Relaxed surfaces of ThW6Cl6Br8S20N2H8 (P-1)

Miller indices refer to the conventional cell with roughly a = 9.3 Å, b = 9.4 Å, c = 15.0 Å, alpha = 99.7°, beta = 98.7°, gamma = 119.9°. A slab's termination, or an adsorbate's site, needn't be the most stable one. Unless it was free, the lattice is the bulk crystal's, which may come from another functional.

A (1-10) slab (16 Br, 12 Cl, 16 H, 4 N, 40 S, 2 Th and 12 W atoms), relaxed in r2SCAN+rVV10 with the first 74 atoms held:
102
Lattice="9.2824 0 0 -4.5989 14.3003 0 0 0 35.7451" pbc="T T F"
Br -1.632 9.292 12.157
W 3.458 11.217 12.247
H 4.865 6.69 12.728
S 5.05 12.877 12.906
H 5.784 8.02 13.161
H -0.77 7.122 13.273
N 4.983 7.43 13.434
H 4.121 8.006 13.483
Br 2.253 9.316 13.523
Cl 2.376 1.541 13.664
S -0.903 3.013 13.715
Th -0.112 14.202 13.806
S 5.278 11.09 13.897
Cl 1.999 12.562 13.948
Br 2.122 4.788 14.089
H 0.254 6.097 14.129
N -0.609 6.673 14.178
H 5.145 6.981 14.339
H -1.409 6.083 14.451
S 8.607 1.226 14.706
H -0.49 7.413 14.884
W 0.917 2.886 15.365
Br 6.007 4.812 15.455
Cl 5.427 1.551 15.692
Br -1.485 12.643 15.66
Br -1.099 9.381 15.943
W 7.62 2.908 16.073
S 3.366 7.284 16.318
S -0.14 4.65 16.519
Cl 4.425 13.49 16.508
S 1.597 1.208 16.908
S 4.567 8.769 17.077
S 2.579 2.994 17.181
S 1.75 10.937 17.258
S 7.785 1.247 17.792
S 6.19 7.714 17.778
W -0.662 11.143 17.775
W 0.241 2.862 17.97
S 2.672 6.291 17.967
S 1.077 12.757 17.953
S 7.112 3.068 18.487
S -3 11.011 18.564
S 4.295 5.236 18.668
S -2.018 12.796 18.837
Cl 4.437 0.514 19.237
S -0.28 9.355 19.226
S 5.495 6.721 19.427
W 1.241 11.096 19.672
Br 0.678 4.623 19.802
Br 1.064 1.362 20.085
Cl 3.435 12.454 20.053
Br 2.855 9.193 20.29
W -1.337 11.118 20.38
H 0.069 6.592 20.861
S 0.255 12.779 21.039
H 0.988 7.921 21.294
H 3.717 7.023 21.406
N 0.188 7.331 21.567
H -0.674 7.908 21.616
Br -2.542 9.217 21.656
Cl 6.862 1.442 21.797
S 3.584 2.915 21.848
Th 4.375 14.103 21.939
S 0.483 10.992 22.03
Cl -2.796 12.464 22.081
Br 6.609 4.689 22.222
H 4.74 5.998 22.262
N 3.878 6.575 22.311
H 0.35 6.883 22.472
H 3.078 5.985 22.584
S 3.811 1.127 22.839
H 3.997 7.314 23.017
W 5.403 2.788 23.498
Br 1.211 4.713 23.588
Br 3.469 10.635 7.35
S -2.743 11.013 9.107
W 4.116 11.236 9.641
S -3.458 12.878 9.767
S 1.774 11.05 10.434
S 2.742 12.894 10.645
Cl -0.105 0.572 11.069
S 4.505 9.44 11.058
W -3.245 11.206 11.516
Br 5.619 1.466 11.865
Cl -1.066 12.535 11.874
Cl 0.65 1.467 23.874
Br 3.242 12.536 23.882
W 2.826 2.806 24.227
S 4.358 4.576 24.674
Cl -0.333 13.422 24.703
S 6.637 8.11 24.906
S 0.545 8.535 24.901
S 6.112 1.115 25.11
S -1.212 9.579 25.18
S 7.096 2.955 25.303
S 3.037 1.152 25.995
W 4.75 2.795 26.101
S -0.781 5.929 26.327
S 2.324 3.024 26.638
S 6.757 6.992 26.635
S 0.688 7.347 26.592
Br 5.402 3.602 28.333

A (-111) slab (16 Br, 12 Cl, 16 H, 4 N, 40 S, 2 Th and 12 W atoms), relaxed in r2SCAN+rVV10 with the first 44 atoms held:
102
Lattice="9.2824 0 0 -0.112 16.3657 0 0 0 30.8273" pbc="T T F"
W 7.62 7.692 12.334
S 2.672 11.569 12.296
Cl 5.427 6.325 12.677
Cl 6.598 2.604 12.798
Br 2.855 15.241 12.87
S 2.579 8.317 13.253
S 5.495 12.667 13.349
S 4.295 11.001 13.429
S 0.595 1.301 13.485
S 1.597 6.632 13.903
W 0.241 8.594 14.003
Br 6.74 15.941 14.043
Br 3.114 3.524 14.244
S 7.112 9.03 14.349
H 0.988 14.637 14.373
Cl 9.024 4.681 14.559
S 7.785 7.105 14.651
Br 0.678 11.034 14.717
H 0.069 13.268 14.658
H 8.608 14.785 14.659
H 3.717 13.913 14.917
N 0.188 14.261 14.903
N 3.878 13.973 15.924
H 0.35 14.321 15.911
Br 3.5 0.835 16.11
S 5.676 4.764 16.177
H 4.74 13.449 16.169
H 3.997 14.966 16.17
Cl 4.437 7.187 16.269
S 6.349 2.838 16.478
H 3.078 13.597 16.454
Br 1.064 8.344 16.583
W 3.937 3.274 16.824
Br 6.609 12.293 16.784
S 2.581 5.237 16.924
S 3.584 10.568 17.342
S 9.166 0.867 17.399
S 7.853 15.567 17.478
S 1.599 3.551 17.575
Cl 6.862 9.265 18.029
Br 1.211 12.993 17.958
Cl 8.034 5.544 18.15
S 1.507 0.3 18.531
W 5.84 4.176 18.494
H 8.192 9.914 7.892
Br 8.018 13.617 8.387
N 8.435 10.105 8.861
S 1.164 0.762 9.012
H 8.541 11.118 8.982
Cl 9.236 3.14 9.1
H 0.046 9.62 9.099
Br 5.638 4.317 9.294
S 1.757 15.172 9.407
H 7.662 9.767 9.485
Br 2.005 8.427 9.608
S 7.377 1.247 9.725
W 8.622 15.653 9.742
S 8.354 6.606 10.216
S 4.575 13.219 10.26
S 3.398 11.525 10.353
S 6.271 15.923 10.471
Br 5.983 9.012 10.817
Cl 2.356 5.356 10.862
Cl 3.54 1.548 11.006
W 1.356 0.212 11.379
S 6.211 12.703 11.41
S 0.376 2.367 11.723
Th 4.504 3.986 11.747
W 0.907 7.333 11.71
S 9.129 9.449 11.856
S 8.988 14.834 11.876
W 8.044 0.603 11.973
S 8.6 5.538 11.971
S 4.861 6.331 18.857
W 5.417 11.266 18.854
S 4.331 2.419 18.971
S 4.361 13.4 18.951
W 3.272 4.536 19.118
Th 8.956 7.883 19.081
S 3.802 9.501 19.104
W 2.822 11.656 19.449
S 7.138 15.532 19.417
Cl 0.638 10.321 19.821
Br 7.478 2.857 20.01
Cl 1.823 6.513 19.966
S 7.077 12.311 20.357
S 0.78 0.343 20.475
S 5.107 5.262 20.612
S 8.773 15.015 20.567
S 6.084 10.622 21.103
W 4.726 12.581 21.085
Br 2.173 3.442 21.219
H 5.798 2.102 21.342
S 2.31 13.062 21.42
Br 7.822 7.551 21.533
H 4.132 2.248 21.729
Cl 4.225 8.728 21.727
H 4.92 0.75 21.846
S 3.014 11.106 21.815
N 5.026 1.763 21.967
Br 5.331 14.617 22.44
H 5.269 1.955 22.936

A (001) slab (8 Br, 6 Cl, 8 H, 2 N, 20 S, 1 Th and 6 W atoms), relaxed in r2SCAN+rVV10 with the first 27 atoms held:
51
Lattice="9.2824 0 0 -4.4869 8.1336 0 0 0 32.0505" pbc="T T F"
S 2.059 4.816 12.111
S 0.791 0.045 12.224
S 6.591 3.511 12.201
W 8.254 1.696 12.33
W 1.55 2.404 12.3
W -0.353 4.301 12.324
Cl 6.795 0.012 13.696
Cl 3.744 2.039 13.662
Br -1.176 6.434 13.797
S 1.386 4.143 13.94
S 0.563 1.057 13.999
S -1.709 3.259 13.99
Cl 4.733 5.596 14.655
Th 4.683 0.173 15.334
Cl 0.147 2.884 16.013
S 3.494 4.337 16.728
S -2.693 5.221 16.678
S 4.317 7.423 16.669
Br 6.056 2.046 16.87
Cl 2.572 0.335 16.971
Cl 1.137 6.441 17.006
W 5.233 4.179 18.344
W -3.374 6.784 18.337
S 8.576 0.302 18.444
W 3.33 6.076 18.368
S -1.711 4.969 18.467
S 2.822 3.664 18.557
H -3.431 7.691 8.212
N -3.434 7.812 9.22
H 1.658 0.494 9.48
H 4.874 7.961 9.555
H -2.998 6.989 9.667
Br 7.148 0.337 10.393
Br 3.22 1.895 10.371
Br -0.867 6.01 10.418
S 0.03 2.809 10.538
S 4.846 5.665 20.133
Br 5.718 2.436 20.222
Br 1.653 6.689 20.233
Br -2.239 8.103 20.283
S 0.186 3.581 20.893
H 8.082 1.391 21.186
H 0.031 0.252 21.27
H 3.176 7.901 21.269
N 8.355 0.487 21.594
S -1.411 4.327 21.999
S 1.474 2.802 22.32
H 8.348 0.566 22.607
S -0.614 5.971 22.971
S 2.203 4.45 23.321
S 0.587 5.111 24.416

A (01-2) slab (16 Br, 12 Cl, 16 H, 4 N, 40 S, 2 Th and 12 W atoms), relaxed in r2SCAN+rVV10 with the first 40 atoms held:
102
Lattice="9.2891 0 0 2.6949 18.8696 0 0 0 27.3591" pbc="T T F"
S 6.59 2.556 11.342
W 3.712 16.953 11.317
H 1.828 2.201 11.385
S 6.481 5.798 11.357
S 9.199 0.143 11.603
Cl 5.091 14.782 11.75
Br 1.426 5.98 11.918
W 1.982 8.507 11.873
S 9.942 10.479 12.139
S 4.374 8.031 12.227
N 2.208 2.132 12.349
Br 8.624 18.455 12.27
H 3.082 2.658 12.409
H 2.349 1.142 12.6
S 11.135 16.045 12.661
S 3.68 9.868 12.835
H 1.54 2.547 13.014
Cl 8.34 13.652 13.01
Cl 2.454 12.343 13.061
Br 5.053 17.669 13.39
Br 4.499 4.16 13.969
H 5.317 0.413 14.345
Cl 1.212 8.177 14.349
Cl 7.098 9.486 14.298
S 5.872 11.962 14.524
S 7.706 5.784 14.698
H 4.508 1.817 14.759
H 3.775 0.302 14.95
N 4.649 0.828 15.01
Br 0.928 3.374 15.089
S 5.178 13.799 15.132
S 8.898 11.35 15.22
Br 8.125 15.85 15.441
W 7.57 13.323 15.486
Cl 4.461 7.047 15.609
S 6.946 2.817 15.756
S 0.266 0.404 16.017
H 5.029 0.759 15.974
W 5.84 4.877 16.042
S 3.071 16.031 16.002
Br 9.463 9.569 7.652
Cl 2.663 14.932 8.06
H 8.649 5.902 8.308
Cl 5.942 13.534 8.283
S 10.739 17.294 8.286
H 9.039 7.558 8.432
S 3.275 11.087 8.513
Br 1.019 2.157 8.833
N 8.724 6.693 8.943
Br 5.739 8.618 8.875
S 7.287 0.27 8.97
S 4.428 16.694 9.009
H 7.799 6.889 9.35
Cl 9.34 12.397 9.39
W 3.087 18.643 9.359
S 2.452 8.102 9.587
H 9.381 6.462 9.704
S 5.161 2.472 9.836
Br 8.168 16.145 9.829
S 5.043 5.721 9.867
W 10.68 10.2 9.856
S 5.42 18.238 10.045
S 3.914 4.046 10.314
S 3.021 11.884 10.406
W 3.963 9.687 10.452
Th 7.182 13.548 10.516
W 10.409 17.42 10.698
S 11.395 15.247 10.761
S 7.725 4.205 10.878
S 8.941 8.953 11.16
Br 6.249 10.994 11.194
Br 3.303 10.835 16.165
S 9.899 12.876 16.199
S 11.116 17.625 16.481
S 7.446 6.582 16.598
W 8.432 4.409 16.661
Th 2.37 8.282 16.843
W 5.589 12.143 16.907
S 6.53 9.945 16.953
S 5.638 17.783 17.045
S 4.131 3.591 17.314
S 1.696 0.488 17.523
Br 1.383 5.684 17.531
W 8.161 11.629 17.503
S 4.508 16.109 17.492
H 9.459 15.367 17.655
S 7.1 13.728 17.772
W 6.465 3.187 18
Cl 9.501 9.432 17.969
H 11.041 14.94 18.01
S 8.859 2.69 18.389
S 5.124 5.136 18.35
N 10.117 15.136 18.417
Br 5.837 0.803 18.526
Br 3.813 13.211 18.484
S 6.277 10.743 18.846
H 9.802 14.271 18.927
S 8.101 4.535 19.073
Cl 3.61 8.295 19.076
H 10.191 15.928 19.052
Cl 6.889 6.897 19.299
Br 9.377 12.261 19.707

A (101) slab (16 Br, 12 Cl, 16 H, 4 N, 40 S, 2 Th and 12 W atoms), relaxed in r2SCAN+rVV10 with the first 38 atoms held:
102
Lattice="9.442 0 0 2.5411 18.6967 0 0 0 27.508" pbc="T T F"
S 2.03 0.581 11.6
H 9.834 17.031 11.639
S 7.333 13.749 11.759
N 9.133 16.309 11.817
S 2.997 16.44 11.833
W 7.573 3.39 11.926
Br 4.838 9.42 11.863
Br 7.84 0.835 12.017
H 9.606 15.403 11.997
S 8.987 5.305 12.199
S 5.155 2.981 12.293
S 4.781 17.342 12.273
Br 10.576 13.372 12.375
H 8.592 16.587 12.648
S 8.126 10.757 12.754
S 5.911 4.796 12.894
Cl 1.398 8.54 13.118
Cl 7.273 7.166 13.207
Br 4.92 12.231 13.583
Br 7.391 18.101 13.925
Cl 2.497 4.47 14.301
Cl 8.372 3.095 14.39
S 3.859 6.839 14.614
S 1.645 0.879 14.754
H 3.719 13.745 14.86
Br 11.177 16.96 15.133
S 4.615 8.654 15.215
S 7.53 12.99 15.235
S 10.225 6.331 15.309
Br 1.931 10.8 15.491
H 2.705 14.929 15.511
Br 4.932 2.216 15.645
W 2.198 8.245 15.582
S 9.314 13.892 15.675
N 3.179 14.023 15.691
S 4.979 16.583 15.749
S 7.74 11.055 15.908
H 2.477 13.301 15.869
Br 9.453 4.285 7.772
Cl 7.293 9.775 8.106
Cl 3.734 8.603 8.363
S 8.569 12.024 8.429
S 6.365 5.957 8.545
Br 6.557 15.845 8.884
Br 3.911 3.33 9.009
S 5.538 11.537 9.094
S 9.377 13.863 9.129
S 2.673 18.143 9.135
Br 9.708 7.291 9.28
S 1.904 0.408 9.524
W 6.954 13.423 9.487
H 7.559 18.401 9.51
S 7.139 2.973 9.641
H 4.798 1.38 9.663
S 2.989 16.206 9.774
W 8.249 5.019 9.893
N 5.075 0.493 10.156
Cl 1.586 10.926 10.241
S 4.596 13.071 10.186
S 6.66 6.75 10.426
W 5.645 4.588 10.497
H 6.025 0.592 10.567
Th 2.511 8.355 10.596
S 7.87 9.995 10.843
W 8.863 12.169 10.846
H 4.396 0.352 10.916
H 8.499 16.198 11.021
Cl 3.441 5.885 11.061
S 9.925 3.728 11.206
W 6.256 11.681 11.405
W 6.056 18.651 16.103
S 9.287 7.907 16.302
Cl 6.33 5.75 16.447
H 3.813 14.135 16.487
H 5.375 11.283 16.592
S 1.9 1.64 16.665
W 3.449 18.163 16.662
Th 7.26 3.281 16.912
H 3.746 11.043 16.941
W 4.126 7.047 17.011
S 3.111 4.885 17.082
Cl 8.184 0.709 17.267
S 7.715 17.261 17.322
N 4.696 11.143 17.352
W 1.522 6.617 17.615
S 9.322 14.126 17.734
H 4.973 10.255 17.845
S 2.632 8.662 17.867
S 7.867 11.227 17.984
H 4.753 11.931 17.998
W 5.357 16.909 18.021
Br 9.505 4.345 18.228
S 4.232 0.098 18.414
S 9.638 12.189 18.373
S 2.935 16.469 18.379
Br 5.859 8.306 18.499
Br 5.755 14.488 18.624
S 3.405 5.678 18.963
Cl 6.036 3.032 19.145
S 3.742 18.308 19.079
Cl 2.478 1.86 19.402
Br 9.759 7.35 19.736

A (001) slab (16 Br, 12 Cl, 16 H, 4 N, 40 S, 2 Th and 12 W atoms), relaxed in r2SCAN+rVV10 with the first 59 atoms held:
102
Lattice="9.2824 0 0 -4.4869 8.1336 0 0 0 46.3497" pbc="T T F"
Th 4.683 0.173 15.334
Cl 0.147 2.884 16.013
S 3.494 4.337 16.728
S -2.693 5.221 16.678
S 4.317 7.423 16.669
Br 6.056 2.046 16.87
Cl 2.572 0.335 16.971
Cl 1.137 6.441 17.006
W 5.233 4.179 18.344
W -3.374 6.784 18.337
S 8.576 0.302 18.444
W 3.33 6.076 18.368
S -1.711 4.969 18.467
S 2.822 3.664 18.557
Br 5.67 2.368 20.128
S 4.852 5.652 20.115
Br -2.169 8.083 20.223
Br 1.716 6.717 20.264
S 0.005 3.51 20.727
H 3.583 7.737 21.523
H -4.037 8.059 21.533
S -1.619 4.223 21.773
H 5.062 1.333 22.109
N 4.384 8.017 22.11
S 1.205 2.769 22.221
H 0.855 7.86 22.42
H 8.709 0.793 22.547
S -0.924 5.884 22.746
N 5.18 0.636 22.857
H 4.502 7.32 22.858
S 1.9 4.43 23.194
H 4.318 0.595 23.434
H 5.98 0.916 23.444
S 0.276 5.144 24.24
Br 2.45 0.57 24.744
Br 7.847 1.936 24.703
Br 3.893 6.285 24.839
S 4.712 3.002 24.852
S -2.54 4.989 26.41
S 5.475 0.218 26.523
S 1.993 3.684 26.5
W 3.655 1.869 26.63
W 6.233 2.577 26.599
W 4.33 4.475 26.623
Cl 2.196 0.185 27.996
Cl -0.855 2.212 27.961
Br 3.507 6.607 28.097
S 6.069 4.316 28.239
S 5.247 1.23 28.298
S 2.974 3.433 28.289
Cl 0.134 5.77 28.954
Th 0.085 0.347 29.633
Cl 4.83 3.057 30.312
S -1.105 4.511 31.027
S 1.991 5.394 30.977
S -0.282 7.596 30.968
Br 1.457 2.219 31.17
Cl 7.256 0.508 31.271
Cl -3.462 6.614 31.305
H -3.365 7.739 8.198
N -3.361 7.819 9.211
H 1.726 0.492 9.494
H -2.916 6.979 9.62
H -4.336 7.945 9.557
Br -0.872 5.898 10.219
Br 7.25 0.209 10.376
Br 3.322 1.894 10.415
S 0.103 2.72 10.471
S 6.576 3.42 12.029
S 2.038 4.868 12.015
W -0.372 4.268 12.179
S 0.895 0.044 12.269
W 8.311 1.64 12.276
W 1.6 2.435 12.278
Br -1.116 6.49 13.621
Cl 3.77 2.13 13.732
Cl 2.324 8.131 13.688
S -1.762 3.26 13.856
S 1.346 4.226 13.857
S 0.605 1.114 14.027
Cl 4.75 5.601 14.617
S 3.954 0.501 32.737
W 0.641 4.363 32.682
W -1.287 6.249 32.677
W 1.299 6.973 32.661
S 2.988 5.163 32.792
S -1.781 3.819 32.874
Br 1.127 2.625 34.55
S 0.226 5.858 34.452
Br -2.967 6.873 34.532
Br 6.912 0.168 34.596
S 4.876 3.77 35.216
H 3.454 1.576 35.492
H 4.696 0.445 35.57
H -1.439 8.083 35.572
N 3.736 0.673 35.897
S 3.28 4.519 36.32
S 6.161 2.99 36.644
H 3.732 0.749 36.911
S 4.078 6.164 37.29
S -2.388 4.641 37.638
S 5.281 5.304 38.735
